Relaxed point defects in HgSe31ZnMg30 (P4mm)

Each is one defect in a periodic cell, named by the atoms that it adds and removes. Nearby atoms may have rearranged, and its site needn't be the most stable one. Unless it was free, the lattice is the bulk crystal's, which may come from another functional.

Mg in place of one Zn atom (HgMg31Se31, charge -3, atomic moments summing to 0.4 μB), loosely relaxed in r2SCAN+rVV10:
63
Lattice="0 0 10.8921 10.9035 0 0 0 10.9035 0" pbc="T T T"
Mg 5.471 2.735 0.038
Se 2.813 2.814 0.007
Se 8.123 2.768 0.02
Se 5.427 5.43 0.019
Mg 2.731 5.474 0.038
Se 8.022 8.029 0.034
Se 2.766 8.126 0.02
Mg 8.132 5.4 0.052
Mg 5.396 8.136 0.051
Mg 10.783 8.155 0.139
Mg 8.152 10.787 0.138
Hg 10.815 10.816 0.14
Se 2.792 0.014 2.746
Mg 2.684 2.687 2.729
Mg 8.239 2.656 2.73
Se 0.011 2.798 2.747
Mg 2.652 8.242 2.73
Mg 8.231 8.234 2.747
Se 5.453 2.759 2.767
Se 8.14 5.438 2.777
Mg 10.896 5.436 2.782
Se 2.754 5.457 2.766
Mg 5.449 5.454 2.752
Se 5.435 8.145 2.778
Se 10.89 8.05 2.822
Mg 5.431 10.901 2.78
Se 8.046 10.894 2.819
Mg 2.682 0.014 5.402
Mg 0.01 2.686 5.402
Se 5.454 0.008 5.517
Mg 5.463 2.714 5.462
Se 8.172 2.74 5.484
Se 2.75 2.753 5.473
Se 0.004 5.457 5.518
Mg 2.71 5.467 5.463
Se 5.452 5.455 5.494
Mg 8.196 5.451 5.471
Se 2.736 8.176 5.484
Mg 5.446 8.199 5.471
Se 8.157 8.163 5.496
Mg 10.894 8.229 5.454
Mg 8.226 10.899 5.453
Se 0.008 0.011 5.569
Se 2.799 0.026 8.126
Se 0.022 2.803 8.122
Mg 5.487 0.012 8.191
Se 8.21 0.002 8.195
Mg 0.094 0.099 8.205
Mg 2.736 2.74 8.193
Se 5.473 2.748 8.183
Mg 8.215 2.715 8.215
Mg 0.009 5.491 8.191
Se 2.745 5.476 8.184
Mg 5.46 5.464 8.209
Se 8.167 5.454 8.187
Mg 2.711 8.218 8.215
Se 5.45 8.171 8.186
Mg 8.195 8.198 8.228
Se 10.902 8.213 8.193
Mg 2.63 0.068 10.886
Mg 0.065 2.631 10.885
Se 10.896 5.436 10.888
Se 5.432 10.899 10.888

Mg in place of one Se atom (HgMg31Se30Zn, charge +2), relaxed in r2SCAN+rVV10:
63
Lattice="0 0 10.8921 10.9035 0 0 0 10.9035 0" pbc="T T T"
Se 2.724 2.719 0.044
Mg 0.021 2.918 0.002
Mg 2.778 5.451 0.009
Se 5.486 5.459 0.007
Mg 0.015 7.971 0.009
Se 2.707 8.185 0.026
Se 8.248 8.229 0.002
Se 5.463 10.902 0.064
Mg 2.916 10.902 0.505
Mg 0.411 0 2.74
Se 8.417 0.006 2.675
Se 5.447 2.648 2.71
Se 0.047 2.713 2.679
Mg 8.219 2.725 2.721
Mg 2.74 2.812 2.721
Mg 0.036 5.449 2.742
Se 2.777 5.46 2.747
Mg 5.491 5.455 2.734
Se 8.197 5.458 2.706
Mg 2.743 8.113 2.716
Se 0.06 8.184 2.695
Mg 8.222 8.191 2.722
Se 5.441 8.258 2.711
Mg 5.797 0.001 2.76
Se 0.09 0.004 5.392
Se 5.453 0.003 5.424
Mg 8.231 0.001 5.435
Mg 0.021 2.73 5.435
Se 2.749 2.652 5.41
Mg 5.482 2.731 5.445
Se 8.214 2.714 5.433
Se 5.475 5.454 5.442
Mg 8.201 5.455 5.441
Mg 0.02 8.167 5.435
Mg 5.48 8.176 5.445
Se 8.216 8.193 5.43
Se 2.741 8.258 5.417
Se 0.039 5.445 5.453
Mg 2.764 5.452 5.459
Mg 2.773 0.004 5.734
Zn 0.005 0.003 7.896
Mg 0.025 5.449 8.138
Mg 5.47 0.002 8.184
Se 8.23 -0.001 8.175
Se 0.029 2.635 8.203
Mg 2.75 2.708 8.191
Se 5.466 2.71 8.175
Mg 8.197 2.721 8.153
Se 2.735 5.449 8.16
Mg 5.478 5.45 8.161
Se 8.219 5.452 8.171
Mg 2.751 8.192 8.186
Se 5.468 8.194 8.175
Mg 8.198 8.185 8.155
Se 0.021 8.269 8.2
Se 2.678 0 8.353
Hg 0.191 10.891 10.696
Mg 8.062 0.005 10.878
Mg 5.472 2.742 10.881
Se 8.242 2.682 10.885
Se 0.023 5.449 10.868
Mg 8.186 5.454 10.883
Mg 5.475 8.166 10.881

Mg in place of one Se atom (HgMg31Se30Zn, charge +4), loosely relaxed in r2SCAN+rVV10:
63
Lattice="0 0 10.8921 10.9035 0 0 0 10.9035 0" pbc="T T T"
Se 8.267 2.675 0.032
Mg 5.504 2.751 0.017
Mg 0.027 2.916 0.021
Se 0.072 5.449 0.019
Mg 2.789 5.455 0.008
Se 5.467 5.453 0.031
Mg 8.193 5.451 0.004
Mg 0.027 7.978 0.019
Mg 5.509 8.154 0.016
Se 8.27 8.226 0.034
Se 5.468 0.001 0.075
Se 2.706 2.55 0.114
Se 2.707 8.348 0.097
Se 8.248 0.002 2.691
Se 0.122 2.565 2.685
Se 5.434 2.66 2.73
Mg 8.213 2.742 2.748
Se 2.744 5.453 2.714
Se 8.254 5.454 2.722
Se 5.436 8.249 2.73
Mg 8.208 8.166 2.747
Se 0.132 8.351 2.68
Mg 5.714 0.004 2.775
Mg 10.711 0.003 2.848
Mg 2.788 2.928 2.761
Mg 0.036 5.459 2.755
Mg 5.515 5.457 2.751
Mg 2.792 7.98 2.757
Se 0.112 0.002 5.356
Se 5.448 0.003 5.415
Se 2.761 2.659 5.403
Se 8.241 2.703 5.447
Se 0.065 5.453 5.446
Se 8.242 8.202 5.442
Se 2.757 8.252 5.402
Mg 0.04 2.74 5.464
Mg 5.507 2.743 5.476
Mg 2.784 5.451 5.477
Se 5.484 5.453 5.451
Mg 8.215 5.453 5.467
Mg 0.038 8.166 5.46
Mg 5.508 8.164 5.472
Mg 8.199 10.902 5.47
Mg 2.806 0.003 5.674
Zn 10.895 0.002 7.804
Mg 5.52 0.005 8.142
Se 2.68 0.003 8.196
Se 0.057 2.597 8.239
Mg 2.771 2.733 8.175
Se 5.473 2.7 8.206
Mg 8.211 2.736 8.178
Mg 0.032 5.448 8.152
Se 2.738 5.451 8.212
Mg 5.504 5.451 8.175
Se 8.248 5.452 8.196
Mg 2.773 8.172 8.174
Se 5.474 8.207 8.204
Mg 8.213 8.167 8.176
Se 0.055 8.31 8.236
Se 8.288 10.9 8.211
Hg 0.029 10.893 10.629
Mg 3.007 0.001 10.664
Mg 8.005 0 10.886

Mg in place of one Se atom (HgMg31Se30Zn, charge +3, atomic moments summing to 0.3 μB), loosely relaxed in r2SCAN+rVV10:
63
Lattice="0 0 10.8921 10.9035 0 0 0 10.9035 0" pbc="T T T"
Mg 2.951 0.002 0.044
Mg 5.495 2.749 0.008
Se 8.26 2.677 0.012
Mg 0.029 2.921 0.016
Mg 2.789 5.453 0.007
Se 5.483 5.455 0.02
Mg 8.194 5.453 0
Mg 0.028 7.972 0.021
Mg 5.501 8.157 0.007
Se 8.265 8.231 0.019
Se 5.473 -0.001 0.069
Se 2.721 2.655 0.069
Se 2.716 8.249 0.057
Se 8.354 0.004 2.685
Se 0.078 2.66 2.687
Se 5.441 2.652 2.723
Mg 8.215 2.737 2.738
Mg 2.762 2.865 2.736
Se 2.765 5.453 2.734
Mg 5.502 5.455 2.745
Se 8.222 5.456 2.716
Mg 2.762 8.043 2.735
Se 0.087 8.248 2.693
Mg 8.217 8.176 2.739
Se 5.439 8.254 2.724
Mg 0.08 0.001 2.776
Mg 5.754 0.002 2.764
Mg 0.035 5.453 2.753
Se 0.099 0.004 5.372
Se 5.446 0.002 5.416
Mg 8.211 0.001 5.449
Se 2.756 2.656 5.407
Se 8.229 2.709 5.443
Se 5.482 5.454 5.45
Mg 0.032 8.166 5.449
Se 8.231 8.198 5.44
Se 2.751 8.255 5.412
Mg 0.032 2.736 5.454
Mg 5.496 2.736 5.464
Se 0.053 5.449 5.457
Mg 2.775 5.451 5.468
Mg 8.21 5.455 5.457
Mg 5.497 8.171 5.463
Mg 2.783 0.003 5.706
Zn 10.87 0.002 7.847
Mg 0.028 5.45 8.147
Mg 5.484 0.003 8.16
Se 0.042 2.604 8.226
Mg 2.763 2.724 8.18
Se 5.472 2.71 8.194
Mg 8.203 2.73 8.167
Se 2.735 5.45 8.186
Mg 5.493 5.451 8.171
Se 8.236 5.452 8.186
Mg 2.764 8.178 8.18
Se 5.473 8.197 8.193
Mg 8.203 8.174 8.167
Se 0.036 8.299 8.222
Se 8.249 10.901 8.187
Se 2.691 0.001 8.302
Hg 0.102 10.894 10.676
Mg 8.036 0.004 10.875
Se 0.049 5.448 10.887

Mg in place of one Se atom (HgMg31Se30Zn, charge +1, atomic moments summing to 0.4 μB), relaxed in r2SCAN+rVV10:
63
Lattice="0 0 10.8921 10.9035 0 0 0 10.9035 0" pbc="T T T"
Se 2.719 2.692 0.047
Se 0.028 5.445 0.019
Mg 2.786 5.439 0.021
Se 5.502 5.447 0.014
Mg 0.048 7.992 0.039
Se 2.737 8.184 0.048
Se 8.264 8.238 0.004
Se 5.439 10.899 0.069
Mg 2.896 10.879 0.744
Mg 0.343 10.892 2.646
Se 8.37 0 2.672
Se 0.053 2.697 2.692
Se 5.47 2.679 2.703
Mg 8.226 2.718 2.717
Mg 2.754 2.763 2.74
Mg 0.05 5.447 2.748
Se 2.779 5.445 2.746
Mg 5.497 5.45 2.731
Se 8.212 5.454 2.706
Mg 2.764 8.129 2.749
Se 0.067 8.191 2.723
Se 5.476 8.216 2.714
Mg 8.236 8.189 2.728
Mg 5.702 10.898 2.754
Se 0.064 0.006 5.417
Se 5.448 0.002 5.392
Mg 8.206 0.004 5.422
Mg 0.026 2.743 5.441
Se 2.753 2.678 5.418
Mg 5.481 2.728 5.446
Se 8.209 2.72 5.425
Se 0.039 5.457 5.428
Se 5.483 5.452 5.435
Mg 8.21 5.458 5.446
Se 2.755 8.227 5.43
Se 8.216 8.194 5.437
Mg 2.763 5.45 5.469
Mg 0.032 8.175 5.461
Mg 5.486 8.178 5.455
Mg 2.759 0.001 5.655
Zn 10.823 0.059 7.923
Se 8.119 0.011 8.145
Mg 8.206 2.729 8.149
Mg 0.03 5.473 8.137
Mg 5.418 0.007 8.166
Mg 2.745 2.688 8.19
Se 5.471 2.737 8.175
Se 0.027 2.781 8.165
Se 2.761 5.452 8.181
Mg 5.479 5.457 8.163
Se 8.2 5.461 8.175
Se 0.033 8.167 8.205
Mg 2.75 8.216 8.198
Se 5.478 8.177 8.18
Mg 8.215 8.196 8.159
Se 2.752 0 8.261
Hg 0.27 10.876 10.546
Mg 8.056 0.004 10.862
Mg 5.469 2.728 10.873
Se 8.257 2.672 10.882
Mg 0.034 2.895 10.88
Mg 8.199 5.452 10.877
Mg 5.484 8.164 10.881

Hg in place of one Mg atom (Hg2Mg29Se31Zn, charge +2), loosely relaxed in r2SCAN+rVV10:
63
Lattice="0 0 10.8921 10.9035 0 0 0 10.9035 0" pbc="T T T"
Se 0.023 2.66 2.61
Se -0.001 8.218 2.631
Hg 0.005 10.9 2.598
Se 2.788 0.004 2.749
Se 5.459 2.731 2.674
Mg 8.157 2.73 2.701
Mg 2.767 2.75 2.717
Se 2.693 5.45 2.683
Mg 5.455 5.448 2.694
Se 8.206 5.445 2.678
Mg 10.899 5.437 2.689
Mg 2.759 8.153 2.728
Se 5.449 8.164 2.676
Mg 8.146 8.155 2.708
Mg 5.451 10.899 2.678
Se 8.114 10.886 2.661
Mg 2.696 0.002 5.432
Se 2.706 2.721 5.417
Mg 5.449 2.727 5.411
Se 8.192 2.707 5.408
Mg 10.899 2.706 5.425
Se 5.441 5.448 5.411
Mg 8.158 5.446 5.418
Se 10.895 5.446 5.389
Mg 2.723 5.452 5.424
Se 2.7 8.186 5.423
Mg 5.442 8.17 5.416
Se 8.178 8.183 5.418
Mg 10.888 8.182 5.437
Se 5.44 10.901 5.443
Mg 8.168 10.896 5.43
Se 10.88 10.894 5.396
Zn 10.884 10.901 7.831
Se 2.553 0.006 8.143
Mg 5.461 0.003 8.132
Mg 2.724 2.744 8.123
Se 5.447 2.701 8.142
Mg 8.18 2.724 8.133
Mg 5.442 5.451 8.125
Mg 10.893 5.451 8.108
Mg 2.715 8.165 8.129
Mg 8.171 8.173 8.138
Se 0.002 2.666 8.186
Se 8.176 5.446 8.152
Se 2.707 5.457 8.152
Se 5.438 8.206 8.154
Se 10.896 8.243 8.194
Se 8.329 10.9 8.217
Se 5.459 0.001 10.816
Mg 10.901 2.913 10.817
Mg 10.885 7.985 10.83
Hg 2.629 0 10.884
Mg 5.457 2.724 10.851
Se 8.242 2.658 10.872
Se 2.671 2.754 10.863
Mg 8.149 5.446 10.862
Se 10.883 5.449 10.861
Mg 2.726 5.453 10.861
Se 5.445 5.453 10.856
Se 2.648 8.157 10.888
Mg 5.447 8.179 10.859
Se 8.238 8.238 10.874
Mg 7.992 10.898 10.862

Hg in place of one Mg atom (Hg2Mg29Se31Zn, charge -2), loosely relaxed in r2SCAN+rVV10:
63
Lattice="0 0 10.8921 10.9035 0 0 0 10.9035 0" pbc="T T T"
Mg 5.428 2.668 -0.001
Se 8.283 2.676 0.017
Mg 8.199 5.449 0.031
Mg 5.417 8.236 0.021
Se 8.248 8.196 0.037
Mg 0.052 8.116 0.094
Mg 8.036 10.885 0.125
Hg 10.676 10.746 1.664
Mg 2.731 2.637 2.671
Se 0.014 2.783 2.713
Se 5.485 2.751 2.71
Mg 0.036 5.396 2.738
Se 2.773 5.432 2.709
Mg 5.463 5.436 2.72
Se 8.18 5.433 2.736
Se 5.481 8.124 2.726
Mg 2.724 8.234 2.69
Mg 5.358 10.888 2.676
Mg 8.214 2.681 2.753
Se 0.02 7.984 2.801
Mg 8.221 8.188 2.769
Se 2.782 10.89 2.768
Se 7.975 10.891 2.819
Mg 2.769 0.001 5.329
Se 0.006 0.003 5.421
Mg 0.061 2.717 5.409
Mg 5.485 2.701 5.438
Se 2.778 2.774 5.416
Mg 2.767 5.453 5.42
Se 2.776 8.131 5.44
Mg 0.061 8.191 5.444
Mg 8.225 10.901 5.436
Se 8.217 2.736 5.475
Se 5.512 5.449 5.455
Se 0.028 5.451 5.466
Mg 8.223 5.451 5.458
Mg 5.486 8.198 5.452
Se 8.221 8.166 5.492
Se 5.568 10.901 5.458
Zn 10.755 0.006 7.808
Se 2.987 10.9 7.877
Mg 2.781 2.667 8.146
Se 0.041 2.815 8.118
Mg 0.06 5.48 8.142
Se 2.783 5.463 8.142
Mg 5.518 0 8.186
Mg 8.246 2.742 8.189
Se 5.534 2.757 8.177
Mg 5.489 5.454 8.172
Se 8.216 5.459 8.196
Se 5.536 8.147 8.189
Se 0.04 8.195 8.208
Mg 8.236 8.17 8.207
Mg 2.786 8.254 8.18
Se 8.268 0.005 8.259
Hg 1.06 0.209 10.044
Se 5.466 0.004 10.86
Se 2.733 2.807 10.859
Mg 0.06 2.871 10.89
Se 5.514 5.448 10.885
Mg 2.755 5.483 10.87
Se 10.894 5.476 10.861
Se 2.712 8.149 10.878

Hg in place of one Mg atom (Hg2Mg29Se31Zn, charge -4), loosely relaxed in r2SCAN+rVV10:
63
Lattice="0 0 10.8921 10.9035 0 0 0 10.9035 0" pbc="T T T"
Mg 0.049 7.974 0.038
Se 8.169 8.132 0.001
Mg 5.43 8.176 0.001
Se 5.432 10.871 0.022
Mg 8.003 10.885 0.01
Hg 10.517 10.684 0.996
Se 10.895 2.71 2.646
Mg 2.684 2.635 2.654
Mg 8.211 2.661 2.692
Se 5.456 2.767 2.691
Mg 0.015 5.386 2.688
Se 2.753 5.435 2.729
Mg 5.442 5.442 2.701
Se 8.16 5.442 2.71
Se -0.001 8.045 2.732
Se 5.453 8.12 2.721
Mg 8.214 8.233 2.724
Mg 2.688 8.262 2.682
Mg 5.363 10.898 2.745
Se 7.977 10.899 2.815
Se 2.788 0 2.952
Mg 0.025 2.624 5.347
Mg 2.629 0.011 5.44
Mg 5.456 2.694 5.411
Se 2.755 2.795 5.4
Se 8.18 2.768 5.418
Se 0.001 5.51 5.391
Mg 2.721 5.462 5.416
Se 5.488 5.462 5.423
Mg 8.216 5.461 5.428
Se 2.746 8.136 5.438
Mg 5.46 8.219 5.435
Mg 0.028 8.29 5.419
Se 5.554 0.004 5.451
Mg 8.245 0.01 5.461
Se 8.196 8.159 5.456
Se 10.853 0.011 5.719
Se 2.915 0.036 7.926
Se 0.009 3.022 7.995
Mg 2.705 2.712 8.122
Mg 8.234 2.728 8.134
Se 5.48 2.795 8.136
Se 2.776 5.495 8.106
Se 8.162 5.494 8.147
Mg 0.031 5.578 8.133
Mg 5.451 0.023 8.176
Se 8.041 0.023 8.212
Mg 5.461 5.476 8.152
Se 5.48 8.15 8.159
Mg 8.216 8.244 8.176
Mg 2.732 8.277 8.179
Se 0.018 8.199 8.266
Zn 0.03 0.264 8.696
Mg 0.07 2.467 10.633
Se 2.772 2.908 10.836
Hg 2.135 10.877 10.76
Mg 5.43 2.665 10.856
Se 8.181 2.697 10.855
Mg 2.749 5.411 10.868
Se 5.535 5.434 10.874
Mg 8.198 5.413 10.88
Se 10.865 5.355 10.869
Se 2.76 7.916 10.879

Hg in place of one Mg atom (Hg2Mg29Se31Zn, charge +3, atomic moments summing to 0.7 μB), loosely relaxed in r2SCAN+rVV10:
63
Lattice="0 0 10.8921 10.9035 0 0 0 10.9035 0" pbc="T T T"
Se 0.023 2.648 2.612
Se 0.005 8.244 2.626
Hg 10.898 10.902 2.602
Se 2.793 0.004 2.729
Mg 2.767 2.747 2.729
Se 5.453 2.727 2.668
Mg 8.152 2.732 2.707
Se 2.685 5.446 2.668
Mg 5.458 5.446 2.698
Se 8.211 5.446 2.675
Mg 10.892 5.43 2.7
Mg 2.762 8.152 2.732
Se 5.439 8.163 2.673
Mg 8.137 8.153 2.711
Mg 5.465 10.894 2.658
Se 8.129 10.89 2.668
Mg 2.691 0.01 5.425
Se 5.417 -0.001 5.422
Mg 8.169 0.001 5.431
Se 2.705 2.718 5.416
Mg 5.454 2.737 5.403
Se 8.191 2.709 5.41
Mg 10.893 2.715 5.432
Mg 2.725 5.45 5.428
Se 5.438 5.449 5.411
Mg 8.156 5.444 5.423
Se 10.898 5.451 5.387
Se 2.698 8.193 5.425
Mg 5.444 8.161 5.416
Se 8.177 8.189 5.416
Se 10.898 10.898 5.404
Mg 10.883 8.18 5.453
Zn 10.867 10.9 7.838
Mg 2.723 2.748 8.111
Se 5.439 2.694 8.142
Mg 8.179 2.73 8.128
Mg 5.449 5.456 8.118
Mg 10.887 5.451 8.105
Mg 2.718 8.157 8.128
Mg 8.166 8.167 8.139
Mg 5.467 10.895 8.128
Se 2.55 0 8.17
Se 0.007 2.655 8.19
Se 8.181 5.446 8.157
Se 2.702 5.455 8.169
Se 5.434 8.204 8.152
Se 10.898 8.255 8.199
Se 8.316 10.901 8.207
Se 5.468 0.004 10.813
Mg 10.882 2.9 10.817
Mg 10.874 7.993 10.821
Hg 2.638 0 10.883
Se 2.661 2.7 10.868
Mg 5.478 2.721 10.853
Se 8.243 2.659 10.871
Se 0.009 5.445 10.87
Se 5.431 5.448 10.855
Mg 8.151 5.446 10.858
Mg 2.738 5.465 10.858
Se 2.646 8.202 10.885
Mg 5.464 8.181 10.855
Se 8.235 8.236 10.88
Mg 8.003 10.897 10.86

Hg in place of one Mg atom (Hg2Mg29Se31Zn, charge +1, atomic moments summing to 0.6 μB), loosely relaxed in r2SCAN+rVV10:
63
Lattice="0 0 10.8921 10.9035 0 0 0 10.9035 0" pbc="T T T"
Se 8.228 2.664 0.002
Se 2.69 8.115 0.019
Se 8.222 8.233 0.006
Hg 2.355 10.896 -0.001
Hg 10.797 0.007 1.628
Se 0.03 2.726 2.668
Mg 2.752 2.717 2.746
Se 5.476 2.73 2.7
Mg 8.198 2.721 2.737
Mg 0.012 5.445 2.682
Se 2.73 5.447 2.713
Mg 5.463 5.444 2.704
Se 8.195 5.444 2.696
Se 0.019 8.163 2.672
Se 5.471 8.158 2.707
Mg 8.195 8.165 2.74
Mg 5.425 10.895 2.651
Se 8.137 10.89 2.668
Mg 2.747 8.181 2.754
Se 2.8 10.901 2.768
Se 10.881 -0.001 5.322
Mg 2.656 0.003 5.407
Mg 0.011 2.682 5.415
Mg 5.462 2.721 5.43
Se 8.197 2.719 5.446
Se 5.451 5.449 5.432
Mg 8.172 5.449 5.428
Se 10.902 5.449 5.43
Mg 2.726 5.454 5.434
Mg 0.006 8.218 5.418
Mg 5.46 8.176 5.433
Se 5.45 10.901 5.446
Mg 8.197 10.901 5.426
Se 2.727 2.722 5.456
Se 2.721 8.188 5.461
Se 8.194 8.179 5.45
Zn 10.871 0.001 7.735
Mg 5.451 5.448 8.14
Mg 0 5.453 8.123
Mg 5.444 10.901 8.149
Se 2.605 0.007 8.155
Se 0.012 2.62 8.219
Mg 2.738 2.738 8.162
Se 5.463 2.715 8.162
Mg 8.193 2.718 8.163
Se 8.192 5.449 8.163
Se 2.709 5.456 8.159
Mg 2.737 8.171 8.168
Se 5.458 8.184 8.167
Mg 8.19 8.179 8.167
Se 0.01 8.292 8.224
Se 8.272 10.899 8.211
Se 10.873 5.447 10.832
Se 5.381 10.899 10.826
Mg 5.445 2.704 10.88
Se 2.697 2.788 10.89
Mg 0.005 2.882 10.875
Mg 2.716 5.45 10.886
Se 5.455 5.448 10.863
Mg 8.151 5.446 10.878
Mg 10.9 8.013 10.882
Mg 5.44 8.19 10.886
Mg 7.935 10.9 10.861

Hg in place of one Mg atom (Hg2Mg29Se31Zn, charge -1, atomic moments summing to 0.6 μB), loosely relaxed in r2SCAN+rVV10:
63
Lattice="0 0 10.8921 10.9035 0 0 0 10.9035 0" pbc="T T T"
Mg 5.423 2.672 0.008
Se 8.278 2.669 0.016
Mg 0.063 2.853 0.019
Mg 8.194 5.451 0.02
Mg 0.054 8.048 0.039
Mg 5.424 8.232 0.012
Se 8.269 8.229 0.022
Mg 7.959 10.901 0.059
Hg 10.784 10.881 1.745
Mg 2.748 2.66 2.684
Se 5.496 2.75 2.717
Mg 8.218 2.709 2.749
Se 0.025 2.807 2.724
Mg 0.041 5.442 2.723
Mg 5.471 5.448 2.72
Se 8.193 5.447 2.724
Se 2.772 5.451 2.712
Se 0.022 8.07 2.737
Se 5.491 8.149 2.719
Mg 2.746 8.242 2.688
Mg 5.379 10.9 2.674
Se 2.782 0.001 2.771
Mg 8.217 8.185 2.752
Se 8.07 10.898 2.751
Mg 2.721 0.006 5.334
Mg 8.212 0.001 5.423
Se 10.895 0.002 5.408
Mg 0.055 2.702 5.417
Mg 5.482 2.711 5.444
Se 2.77 2.767 5.435
Mg 2.764 5.456 5.418
Mg 8.213 5.453 5.447
Se 2.766 8.146 5.44
Mg 0.052 8.203 5.418
Mg 5.483 8.193 5.444
Se 5.536 0 5.473
Se 8.22 2.733 5.473
Se 0.024 5.453 5.471
Se 5.505 5.453 5.454
Se 8.222 8.174 5.475
Zn 10.772 10.9 7.812
Se 2.872 0.004 7.951
Mg 0.052 5.448 8.144
Se 2.76 5.456 8.143
Mg 5.481 -0.001 8.203
Se 0.044 2.69 8.176
Mg 2.787 2.704 8.161
Se 5.522 2.746 8.181
Mg 8.231 2.73 8.188
Mg 5.486 5.449 8.166
Se 8.228 5.45 8.186
Se 0.04 8.23 8.196
Mg 2.787 8.207 8.164
Se 5.523 8.155 8.182
Mg 8.23 8.17 8.191
Se 8.272 10.902 8.25
Hg 1.211 0.019 10.192
Se 10.889 5.45 10.845
Se 5.416 -0.001 10.861
Se 2.725 2.796 10.87
Mg 2.751 5.462 10.877
Se 5.513 5.454 10.88
Se 2.716 8.133 10.871

Hg in place of one Mg atom (Hg2Mg29Se31Zn, charge -3, atomic moments summing to 0.5 μB), loosely relaxed in r2SCAN+rVV10:
63
Lattice="0 0 10.8921 10.9035 0 0 0 10.9035 0" pbc="T T T"
Mg 5.442 2.678 0.001
Se 8.28 2.69 0.015
Mg 0.105 2.867 0.006
Mg 8.209 5.459 0.023
Se 2.718 8.142 0.003
Mg 5.417 8.249 0.02
Se 8.257 8.212 0.033
Mg 0.06 8.146 0.096
Mg 8.075 10.897 0.105
Hg 10.781 10.731 1.722
Mg 2.729 2.629 2.664
Mg 8.21 2.673 2.746
Se 0.009 2.776 2.729
Se 5.482 2.757 2.723
Mg 0.04 5.373 2.732
Se 2.783 5.432 2.736
Mg 5.462 5.434 2.717
Se 8.171 5.43 2.731
Se 5.481 8.12 2.731
Mg 2.715 8.23 2.702
Mg 5.359 10.891 2.675
Se 0.015 7.932 2.804
Mg 8.23 8.199 2.762
Se 2.794 10.885 2.808
Se 7.959 10.893 2.793
Se 10.874 10.878 5.304
Mg 0.052 2.698 5.415
Mg 5.476 2.698 5.443
Se 2.775 2.766 5.433
Se 0.014 5.438 5.442
Mg 2.754 5.447 5.434
Se 5.502 5.45 5.449
Mg 0.054 8.169 5.434
Mg 2.745 10.901 5.388
Se 5.535 10.895 5.448
Mg 8.196 10.901 5.418
Se 8.201 2.736 5.465
Mg 8.215 5.446 5.455
Se 2.773 8.128 5.455
Mg 5.477 8.195 5.456
Se 8.208 8.159 5.483
Zn 10.697 10.784 7.69
Se 2.939 10.899 7.958
Se 0.022 2.859 8.082
Mg 0.051 5.45 8.13
Se 2.79 5.466 8.143
Mg 5.479 0.002 8.185
Se 8.157 0.002 8.208
Mg 2.747 2.652 8.193
Mg 8.244 2.725 8.185
Se 5.518 2.766 8.172
Mg 5.478 5.45 8.173
Se 8.189 5.458 8.189
Se 0.028 8.076 8.182
Se 5.518 8.138 8.19
Mg 8.226 8.178 8.204
Mg 2.757 8.257 8.204
Hg 0.725 0.323 9.971
Se 5.489 0.003 10.87
Se 2.799 2.885 10.883
Mg 2.771 5.498 10.885
Se 5.536 5.475 10.891
Se 10.894 5.47 10.873

Hg in place of one Zn atom (Hg2Mg30Se31, charge -2), loosely relaxed in r2SCAN+rVV10:
63
Lattice="0 0 10.8921 10.9035 0 0 0 10.9035 0" pbc="T T T"
Mg 10.886 8.094 0.047
Se 8.197 8.201 0.005
Mg 8.086 10.89 0.043
Hg 10.761 10.757 1.504
Mg 2.681 2.683 2.705
Mg 8.195 2.674 2.724
Se 5.433 2.751 2.678
Se 10.892 2.773 2.675
Se 2.748 5.436 2.678
Mg 5.438 5.44 2.717
Se 8.132 5.435 2.693
Mg 10.892 5.394 2.731
Se 5.432 8.134 2.694
Mg 2.671 8.197 2.725
Mg 8.203 8.204 2.747
Se 2.773 10.894 2.678
Mg 5.393 10.894 2.731
Se 10.89 7.988 2.769
Se 7.989 10.893 2.766
Mg 2.602 0.002 5.411
Se 5.457 0.001 5.424
Mg 8.293 0 5.441
Mg 10.901 2.606 5.409
Mg 5.447 2.702 5.424
Se 8.153 2.747 5.428
Se 2.746 2.75 5.408
Mg 2.698 5.452 5.424
Se 5.449 5.452 5.43
Mg 8.199 5.453 5.435
Se 10.9 5.458 5.424
Se 2.744 8.157 5.428
Mg 5.449 8.203 5.437
Mg 10.9 8.295 5.442
Se 8.154 8.158 5.452
Se 10.898 10.902 5.497
Se 2.932 0.01 8.091
Mg 5.508 0.013 8.133
Mg 2.691 2.696 8.111
Mg 8.231 2.708 8.131
Se 0.006 2.938 8.087
Mg 0.009 5.514 8.133
Mg 5.461 5.466 8.143
Mg 2.704 8.234 8.131
Se 8.111 0.01 8.198
Se 5.467 2.776 8.167
Se 2.772 5.471 8.167
Se 8.147 5.47 8.179
Se 0.007 8.117 8.199
Se 5.466 8.151 8.181
Mg 8.22 8.223 8.152
Hg 0.146 0.155 9.3
Mg 2.776 0.012 10.806
Mg 0.008 2.784 10.801
Se 2.696 2.7 10.856
Mg 5.451 2.715 10.864
Se 8.221 2.679 10.877
Mg 8.18 5.446 10.884
Se 10.897 5.444 10.884
Mg 2.71 5.455 10.864
Se 5.445 5.45 10.877
Se 2.675 8.224 10.877
Mg 5.442 8.185 10.885
Se 5.437 10.902 10.884
